Relaxed point defects in HgZn2Te3 (Imm2)

Each is one defect in a periodic cell, named by the atoms that it adds and removes. Nearby atoms may have rearranged, and its site needn't be the most stable one. Unless it was free, the lattice is the bulk crystal's, which may come from another functional.

One interstitial H atom (HHg8Te24Zn16, charge +1), loosely relaxed in r2SCAN+rVV10:
49
Lattice="8.7719 0 -6.2506 -8.7719 0 -6.2506 0 13.176 0" pbc="T T T"
Zn 0.001 4.403 -12.417
Zn 0.001 8.776 -12.419
H 0.745 0.001 -11.04
Te -2.17 0.001 -10.736
Te 2.393 0.002 -10.613
Zn -2.162 2.26 -9.358
Hg 2.215 6.59 -9.409
Zn -2.163 10.917 -9.36
Hg -2.181 6.59 -9.332
Zn 2.232 2.285 -9.24
Zn 2.23 10.895 -9.24
Te -4.381 2.375 -7.896
Te -4.382 10.804 -7.896
Te 0 2.309 -7.845
Te 4.432 2.343 -7.815
Te 4.432 10.834 -7.815
Te -0.002 10.871 -7.845
Te -4.415 6.589 -7.633
Te 0.035 6.59 -7.63
Te 4.395 6.59 -7.622
Hg -4.265 0.002 -6.502
Hg 4.363 0.001 -6.265
Hg -0.057 0.002 -6.245
Zn -4.399 4.395 -6.207
Zn 0.003 4.381 -6.233
Zn 4.398 4.398 -6.186
Zn -4.4 8.783 -6.207
Zn 0.003 8.8 -6.233
Zn 4.396 8.781 -6.184
Te -2.197 4.307 -4.763
Te -2.197 8.873 -4.764
Te -6.571 4.255 -4.719
Te 2.188 4.272 -4.747
Te 6.588 4.306 -4.719
Te -6.572 8.924 -4.719
Te 2.187 8.911 -4.746
Te 6.587 8.872 -4.721
Te -2.271 0.001 -4.488
Te 2.169 0.003 -4.508
Hg 2.192 6.591 -3.181
Zn 2.208 2.218 -3.125
Zn -2.219 2.269 -3.144
Hg -2.178 6.59 -3.119
Zn -2.219 10.909 -3.144
Zn 2.207 10.965 -3.124
Te -0.003 2.422 -1.662
Te -0.003 10.759 -1.661
Te 0.028 6.589 -1.371
Hg -0.492 0.002 -0.491

One interstitial H atom (HHg8Te24Zn16, charge -1), loosely relaxed in r2SCAN+rVV10:
49
Lattice="8.7719 0 -6.2506 -8.7719 0 -6.2506 0 13.176 0" pbc="T T T"
Zn 0.044 4.329 -12.458
Te 2.086 8.856 -10.95
Te 2.245 13.105 -10.774
Te -2.095 13.154 -10.78
Hg 2.197 6.488 -9.472
Zn 2.208 2.137 -9.381
Zn -2.166 2.201 -9.396
Zn -2.23 10.923 -9.395
Hg -2.317 6.56 -9.334
Zn 2.1 10.903 -9.29
Te -4.381 2.4 -7.964
Te 0.023 2.299 -7.892
Te 4.393 2.28 -7.873
Te -4.408 10.904 -7.918
Te -0.083 10.817 -7.829
Te 4.297 10.836 -7.802
Te 0.018 6.527 -7.689
Te 4.368 6.559 -7.638
Te -4.385 6.806 -7.503
Hg -4.325 0.114 -6.379
Zn -4.348 4.472 -6.347
Hg 0.071 13.158 -6.297
Zn 4.392 4.339 -6.236
Zn 0.004 4.353 -6.236
Zn 0.103 8.716 -6.246
Zn 4.428 8.772 -6.196
Hg 4.452 13.169 -6.234
Zn -4.333 9.456 -5.733
Te -6.503 4.182 -4.786
Te -2.199 4.205 -4.777
Te 2.193 4.256 -4.758
Te 6.596 4.278 -4.754
Te 6.621 8.851 -4.752
Te -2.008 8.681 -4.697
Te 2.243 8.858 -4.721
H -4.29 10.823 -4.727
Te -2.155 0.05 -4.567
Te 2.22 13.13 -4.494
Zn -2.968 10.91 -3.696
Zn -2.165 2.196 -3.075
Zn 2.163 2.198 -3.133
Hg -2.147 6.406 -3.05
Hg 2.334 6.528 -3.101
Zn 2.094 10.904 -3.043
Te -0.169 10.813 -1.755
Te 0.018 2.265 -1.588
Te 0.07 6.535 -1.361
Zn 0.005 8.846 -0.073
Hg 0.118 12.992 -0.106

One interstitial H atom (HHg8Te24Zn16, atomic moments summing to 0.6 μB), relaxed in r2SCAN+rVV10:
49
Lattice="8.7719 0 -6.2506 -8.7719 0 -6.2506 0 13.176 0" pbc="T T T"
Zn -0.038 4.377 -12.451
Zn -0.039 8.806 -12.451
H 1.163 0.002 -11.537
Te -2.146 0.001 -10.734
Te 2.611 0.002 -10.367
Hg 2.186 6.589 -9.4
Zn -2.245 2.2 -9.337
Hg -2.195 6.589 -9.348
Zn -2.246 10.977 -9.337
Zn 2.194 2.329 -9.21
Zn 2.194 10.849 -9.21
Te -4.443 2.344 -7.863
Te -4.444 10.833 -7.863
Te -0.048 2.322 -7.843
Te 4.419 2.357 -7.798
Te 4.419 10.823 -7.797
Te -0.048 10.856 -7.842
Te -4.438 6.589 -7.645
Te 0.006 6.59 -7.617
Te 4.39 6.589 -7.633
Hg -4.334 0.001 -6.35
Hg 0.028 0.001 -6.26
Hg 4.44 0.002 -6.241
Zn -4.433 4.392 -6.218
Zn -0.024 4.377 -6.218
Zn 4.416 4.406 -6.187
Zn -4.433 8.785 -6.218
Zn -0.023 8.802 -6.217
Zn 4.415 8.773 -6.186
Te -2.235 4.305 -4.774
Te 2.187 4.287 -4.768
Te -2.235 8.876 -4.774
Te 2.188 8.893 -4.766
Te -6.61 4.259 -4.727
Te 6.576 4.282 -4.69
Te -6.61 8.919 -4.727
Te 6.575 8.896 -4.69
Te -2.174 0.001 -4.507
Te 2.207 0.004 -4.497
Zn -2.253 2.256 -3.154
Hg 2.143 6.59 -3.171
Zn -2.253 10.922 -3.153
Zn 2.16 2.247 -3.134
Hg -2.18 6.59 -3.141
Zn 2.159 10.938 -3.135
Te -0.056 2.453 -1.724
Te -0.055 10.729 -1.725
Te -0.01 6.591 -1.355
Hg -0.097 0.002 -0.353
